Relaxed surfaces of FeB (Pnma)

Miller indices refer to the conventional cell with roughly a = 5.5 Å, b = 2.9 Å, c = 4.0 Å. A slab's termination, or an adsorbate's site, needn't be the most stable one. Unless it was free, the lattice is the bulk crystal's, which may come from another functional.

A (210) slab (32 B and 32 Fe atoms), relaxed in r2SCAN:
64
Lattice="4.0496 0 0 -0.0706 16.0461 0 0 0 20.8719" pbc="T T F"
B 2.489 3.359 7.128
B 3.46 7.355 7.097
B 2.454 11.382 7.128
B 3.425 15.378 7.097
Fe 3.497 1.403 7.298
Fe 3.461 9.426 7.298
Fe 2.415 5.454 7.351
Fe 2.379 13.477 7.351
B 0.39 5.999 7.549
B 0.354 14.022 7.549
B 1.497 2.012 7.616
Fe 1.468 7.844 7.642
B 1.462 10.035 7.616
Fe 1.433 15.867 7.642
Fe 0.458 3.846 7.681
Fe 0.423 11.869 7.681
B 2.445 1.214 9.05
B 3.566 5.237 9.041
B 2.41 9.238 9.05
B 3.531 13.26 9.041
Fe 3.463 7.335 9.218
Fe 3.428 15.358 9.218
Fe 2.442 3.361 9.261
Fe 2.407 11.384 9.261
Fe 1.487 5.751 9.612
Fe 1.452 13.775 9.612
Fe 0.489 1.777 9.706
Fe 0.454 9.8 9.706
B 0.404 3.893 9.787
B 1.461 7.911 9.802
B 0.369 11.916 9.787
B 1.426 15.934 9.802
B 3.54 3.101 11.085
B 2.447 7.107 11.07
B 3.504 11.124 11.085
B 2.412 15.13 11.07
Fe 3.455 5.218 11.166
Fe 3.42 13.241 11.166
Fe 2.457 1.243 11.26
Fe 2.421 9.266 11.26
Fe 1.502 3.634 11.61
Fe 1.466 11.657 11.61
Fe 0.445 7.683 11.654
Fe 0.41 15.706 11.654
B 0.378 1.757 11.831
B 1.499 5.78 11.822
B 0.343 9.78 11.831
B 1.463 13.803 11.822
Fe 3.485 3.148 13.191
Fe 2.44 7.174 13.23
Fe 3.45 11.171 13.191
Fe 2.405 15.197 13.23
B 3.554 0.996 13.323
B 2.447 4.982 13.255
B 3.519 9.019 13.323
B 2.411 13.005 13.255
Fe 1.529 1.54 13.521
Fe 1.494 9.563 13.521
Fe 0.447 5.592 13.574
Fe 0.412 13.615 13.574
B 1.454 3.636 13.743
B 1.419 11.659 13.743
B 0.448 7.663 13.775
B 0.413 15.686 13.775

A (210) slab with O added as an adsorbate (64 B, 64 Fe and 1 O atoms, net moment 0.6 μB), relaxed in r2SCAN with the first 64 atoms held:
129
Lattice="8.0992 0 0 -0.0706 16.0461 0 0 0 20.8719" pbc="T T F"
B 3.46 7.355 5.847
B 7.51 7.355 5.847
B 3.425 15.378 5.847
B 7.475 15.378 5.847
B 2.489 3.359 5.878
B 6.539 3.359 5.878
B 2.454 11.382 5.878
B 6.504 11.382 5.878
Fe 3.497 1.403 6.048
Fe 7.546 1.403 6.048
Fe 3.461 9.426 6.048
Fe 7.511 9.426 6.048
Fe 2.415 5.454 6.101
Fe 6.464 5.454 6.101
Fe 2.379 13.477 6.101
Fe 6.429 13.477 6.101
B 0.39 5.999 6.299
B 4.439 5.999 6.299
B 0.354 14.022 6.299
B 4.404 14.022 6.299
B 1.497 2.012 6.366
B 5.547 2.012 6.366
Fe 0.458 3.846 6.431
Fe 4.508 3.846 6.431
Fe 1.468 7.844 6.392
Fe 5.518 7.844 6.392
B 1.462 10.035 6.366
B 5.511 10.035 6.366
Fe 0.423 11.869 6.431
Fe 4.473 11.869 6.431
Fe 1.433 15.867 6.392
Fe 5.482 15.867 6.392
B 2.445 1.214 7.8
B 6.495 1.214 7.8
B 3.566 5.237 7.791
B 7.615 5.237 7.791
B 2.41 9.238 7.8
B 6.459 9.238 7.8
B 3.531 13.26 7.791
B 7.58 13.26 7.791
Fe 2.442 3.361 8.011
Fe 6.492 3.361 8.011
Fe 3.463 7.335 7.968
Fe 7.513 7.335 7.968
Fe 2.407 11.384 8.011
Fe 6.456 11.384 8.011
Fe 3.428 15.358 7.968
Fe 7.478 15.358 7.968
Fe 1.487 5.751 8.362
Fe 5.537 5.751 8.362
Fe 1.452 13.775 8.362
Fe 5.502 13.775 8.362
Fe 0.489 1.777 8.456
Fe 4.538 1.777 8.456
B 0.404 3.893 8.537
B 4.454 3.893 8.537
Fe 0.454 9.8 8.456
Fe 4.503 9.8 8.456
B 0.369 11.916 8.537
B 4.418 11.916 8.537
B 1.461 7.911 8.552
B 5.511 7.911 8.552
B 1.426 15.934 8.552
B 5.475 15.934 8.552
B 3.539 3.103 9.835
B 7.588 3.101 9.833
B 2.449 7.104 9.816
B 6.496 7.101 9.818
B 3.507 11.121 9.842
B 7.56 11.119 9.846
B 2.406 15.137 9.818
B 6.462 15.134 9.819
Fe 3.454 5.215 9.913
Fe 7.502 5.215 9.915
Fe 3.421 13.236 9.906
Fe 7.471 13.23 9.94
Fe 2.457 1.25 10.004
Fe 6.506 1.246 10.005
Fe 2.425 9.267 10.01
Fe 6.479 9.256 9.997
Fe 1.499 3.635 10.359
Fe 5.553 3.632 10.358
Fe 0.446 7.672 10.399
Fe 4.494 7.675 10.399
Fe 1.465 11.655 10.379
Fe 5.523 11.652 10.352
Fe 0.405 15.718 10.4
Fe 4.459 15.714 10.4
B 0.376 1.762 10.579
B 4.43 1.762 10.581
B 1.5 5.778 10.57
B 5.544 5.773 10.567
B 0.347 9.79 10.6
B 4.401 9.773 10.572
B 1.452 13.812 10.574
B 5.494 13.81 10.559
Fe 3.486 3.15 11.938
Fe 7.534 3.149 11.94
Fe 3.458 11.171 11.938
B 2.459 13.048 11.884
B 2.45 4.977 12.003
B 6.498 4.981 12.009
Fe 2.446 7.161 11.97
Fe 6.482 7.166 11.972
Fe 7.441 11.166 11.984
B 6.402 13.033 11.953
Fe 2.406 15.233 11.958
Fe 6.458 15.205 11.976
B 3.552 1.007 12.08
B 7.602 1.003 12.076
B 3.534 9.011 12.065
B 7.56 8.995 12.051
Fe 1.529 1.547 12.268
Fe 5.578 1.544 12.267
Fe 0.448 5.585 12.322
Fe 4.499 5.583 12.32
Fe 1.514 9.483 12.259
Fe 5.529 9.568 12.266
Fe 4.444 13.639 12.316
Fe 0.435 13.627 12.356
B 1.455 3.636 12.494
B 5.502 3.636 12.492
B 0.442 7.652 12.526
B 4.5 7.651 12.519
B 5.421 11.685 12.49
B 0.425 15.706 12.528
B 4.462 15.694 12.523
B 1.626 11.697 12.73
O 0.548 11.937 13.501

A (210) slab with O added as an adsorbate (64 B, 64 Fe and 1 O atoms, net moment 0.7 μB), relaxed in r2SCAN with the first 64 atoms held:
129
Lattice="8.0992 0 0 -0.0706 16.0461 0 0 0 20.8719" pbc="T T F"
B 3.46 7.355 5.847
B 7.51 7.355 5.847
B 3.425 15.378 5.847
B 7.475 15.378 5.847
B 2.489 3.359 5.878
B 6.539 3.359 5.878
B 2.454 11.382 5.878
B 6.504 11.382 5.878
Fe 3.497 1.403 6.048
Fe 7.546 1.403 6.048
Fe 3.461 9.426 6.048
Fe 7.511 9.426 6.048
Fe 2.415 5.454 6.101
Fe 6.464 5.454 6.101
Fe 2.379 13.477 6.101
Fe 6.429 13.477 6.101
B 0.39 5.999 6.299
B 4.439 5.999 6.299
B 0.354 14.022 6.299
B 4.404 14.022 6.299
B 1.497 2.012 6.366
B 5.547 2.012 6.366
Fe 0.458 3.846 6.431
Fe 4.508 3.846 6.431
Fe 1.468 7.844 6.392
Fe 5.518 7.844 6.392
B 1.462 10.035 6.366
B 5.511 10.035 6.366
Fe 0.423 11.869 6.431
Fe 4.473 11.869 6.431
Fe 1.433 15.867 6.392
Fe 5.482 15.867 6.392
B 2.445 1.214 7.8
B 6.495 1.214 7.8
B 3.566 5.237 7.791
B 7.615 5.237 7.791
B 2.41 9.238 7.8
B 6.459 9.238 7.8
B 3.531 13.26 7.791
B 7.58 13.26 7.791
Fe 2.442 3.361 8.011
Fe 6.492 3.361 8.011
Fe 3.463 7.335 7.968
Fe 7.513 7.335 7.968
Fe 2.407 11.384 8.011
Fe 6.456 11.384 8.011
Fe 3.428 15.358 7.968
Fe 7.478 15.358 7.968
Fe 1.487 5.751 8.362
Fe 5.537 5.751 8.362
Fe 1.452 13.775 8.362
Fe 5.502 13.775 8.362
Fe 0.489 1.777 8.456
Fe 4.538 1.777 8.456
B 0.404 3.893 8.537
B 4.454 3.893 8.537
Fe 0.454 9.8 8.456
Fe 4.503 9.8 8.456
B 0.369 11.916 8.537
B 4.418 11.916 8.537
B 1.461 7.911 8.552
B 5.511 7.911 8.552
B 1.426 15.934 8.552
B 5.475 15.934 8.552
B 3.541 3.1 9.837
B 7.59 3.106 9.83
B 2.448 7.107 9.819
B 6.496 7.104 9.819
B 3.502 11.121 9.833
B 7.554 11.121 9.833
B 2.396 15.132 9.815
B 6.463 15.128 9.836
Fe 3.455 5.218 9.914
Fe 7.504 5.219 9.911
Fe 3.413 13.242 9.912
Fe 7.476 13.239 9.921
Fe 2.454 1.238 10.008
Fe 6.506 1.243 9.997
Fe 2.42 9.264 10.009
Fe 6.472 9.261 10.006
Fe 5.509 11.641 10.347
Fe 1.508 3.638 10.359
Fe 5.555 3.635 10.357
Fe 0.445 7.677 10.402
Fe 4.494 7.679 10.401
Fe 1.466 11.657 10.359
Fe 4.453 15.708 10.396
Fe 0.405 15.69 10.483
B 0.385 1.761 10.555
B 4.43 1.758 10.579
B 1.5 5.781 10.571
B 5.546 5.778 10.569
B 0.343 9.772 10.576
B 4.391 9.774 10.58
B 1.457 13.811 10.589
B 5.509 13.795 10.567
Fe 3.494 3.153 11.938
Fe 7.538 3.165 11.923
Fe 7.493 11.138 11.932
Fe 3.445 11.159 11.935
B 6.434 12.955 11.934
B 7.612 1.048 11.961
B 2.451 4.985 12.007
B 6.497 4.986 12.005
Fe 2.442 7.171 11.976
Fe 6.489 7.169 11.979
B 2.423 12.989 11.978
Fe 2.458 15.191 11.959
Fe 6.456 15.158 12.009
B 3.561 1.001 12.087
B 3.515 9.011 12.072
B 7.565 9.008 12.079
Fe 1.535 1.562 12.287
Fe 5.587 1.555 12.273
Fe 0.449 5.594 12.321
Fe 4.499 5.592 12.323
Fe 5.541 9.547 12.271
Fe 1.489 9.555 12.274
Fe 4.453 13.597 12.317
Fe 0.4 13.545 12.381
B 1.462 3.644 12.495
B 5.509 3.637 12.493
B 0.45 7.657 12.525
B 4.494 7.657 12.524
B 1.431 11.636 12.494
B 5.458 11.639 12.485
B 4.472 15.687 12.528
B 0.456 15.805 12.77
O 7.9 14.973 13.599

A (210) slab (64 B and 64 Fe atoms), relaxed in r2SCAN with the first 64 atoms held:
128
Lattice="8.0992 0 0 -0.0706 16.0461 0 0 0 20.8719" pbc="T T F"
B 3.46 7.355 5.847
B 7.51 7.355 5.847
B 3.425 15.378 5.847
B 7.475 15.378 5.847
B 2.489 3.359 5.878
B 6.539 3.359 5.878
B 2.454 11.382 5.878
B 6.504 11.382 5.878
Fe 3.497 1.403 6.048
Fe 7.546 1.403 6.048
Fe 3.461 9.426 6.048
Fe 7.511 9.426 6.048
Fe 2.415 5.454 6.101
Fe 6.464 5.454 6.101
Fe 2.379 13.477 6.101
Fe 6.429 13.477 6.101
B 0.39 5.999 6.299
B 4.439 5.999 6.299
B 0.354 14.022 6.299
B 4.404 14.022 6.299
B 1.497 2.012 6.366
B 5.547 2.012 6.366
Fe 0.458 3.846 6.431
Fe 4.508 3.846 6.431
Fe 1.468 7.844 6.392
Fe 5.518 7.844 6.392
B 1.462 10.035 6.366
B 5.511 10.035 6.366
Fe 0.423 11.869 6.431
Fe 4.473 11.869 6.431
Fe 1.433 15.867 6.392
Fe 5.482 15.867 6.392
B 2.445 1.214 7.8
B 6.495 1.214 7.8
B 3.566 5.237 7.791
B 7.615 5.237 7.791
B 2.41 9.238 7.8
B 6.459 9.238 7.8
B 3.531 13.26 7.791
B 7.58 13.26 7.791
Fe 2.442 3.361 8.011
Fe 6.492 3.361 8.011
Fe 3.463 7.335 7.968
Fe 7.513 7.335 7.968
Fe 2.407 11.384 8.011
Fe 6.456 11.384 8.011
Fe 3.428 15.358 7.968
Fe 7.478 15.358 7.968
Fe 1.487 5.751 8.362
Fe 5.537 5.751 8.362
Fe 1.452 13.775 8.362
Fe 5.502 13.775 8.362
Fe 0.489 1.777 8.456
Fe 4.538 1.777 8.456
B 0.404 3.893 8.537
B 4.454 3.893 8.537
Fe 0.454 9.8 8.456
Fe 4.503 9.8 8.456
B 0.369 11.916 8.537
B 4.418 11.916 8.537
B 1.461 7.911 8.552
B 5.511 7.911 8.552
B 1.426 15.934 8.552
B 5.475 15.934 8.552
B 3.54 3.1 9.835
B 7.59 3.1 9.835
B 2.447 7.107 9.821
B 6.496 7.107 9.821
B 3.505 11.124 9.836
B 7.554 11.123 9.836
B 2.411 15.13 9.82
B 6.461 15.13 9.821
Fe 3.454 5.216 9.916
Fe 7.503 5.216 9.916
Fe 3.419 13.24 9.916
Fe 7.468 13.24 9.915
Fe 2.456 1.243 10.009
Fe 6.506 1.243 10.009
Fe 2.421 9.266 10.009
Fe 6.471 9.266 10.009
Fe 1.502 3.633 10.36
Fe 5.552 3.633 10.36
Fe 0.445 7.682 10.404
Fe 4.494 7.683 10.404
Fe 1.466 11.656 10.36
Fe 5.517 11.657 10.36
Fe 0.41 15.706 10.404
Fe 4.459 15.706 10.404
B 0.377 1.757 10.581
B 4.427 1.757 10.581
B 1.498 5.78 10.572
B 5.547 5.78 10.572
B 0.341 9.78 10.581
B 4.392 9.78 10.581
B 1.462 13.803 10.573
B 5.512 13.803 10.572
Fe 3.484 3.148 11.941
Fe 7.534 3.148 11.941
Fe 3.449 11.17 11.94
Fe 7.498 11.17 11.942
B 2.446 4.982 12.006
B 6.495 4.982 12.006
Fe 2.439 7.173 11.981
Fe 6.488 7.174 11.98
B 2.41 13.005 12.006
B 6.46 13.005 12.007
Fe 2.404 15.197 11.979
Fe 6.453 15.197 11.98
B 3.553 0.995 12.074
B 7.602 0.996 12.075
B 3.517 9.018 12.075
B 7.567 9.018 12.074
Fe 1.528 1.54 12.27
Fe 5.578 1.54 12.27
Fe 0.446 5.592 12.323
Fe 4.496 5.591 12.324
Fe 1.493 9.563 12.272
Fe 5.542 9.562 12.269
Fe 0.411 13.614 12.324
Fe 4.461 13.614 12.324
B 1.453 3.635 12.493
B 5.502 3.635 12.493
B 0.447 7.662 12.524
B 4.496 7.662 12.524
B 1.418 11.658 12.494
B 5.466 11.658 12.493
B 0.411 15.685 12.524
B 4.461 15.685 12.524
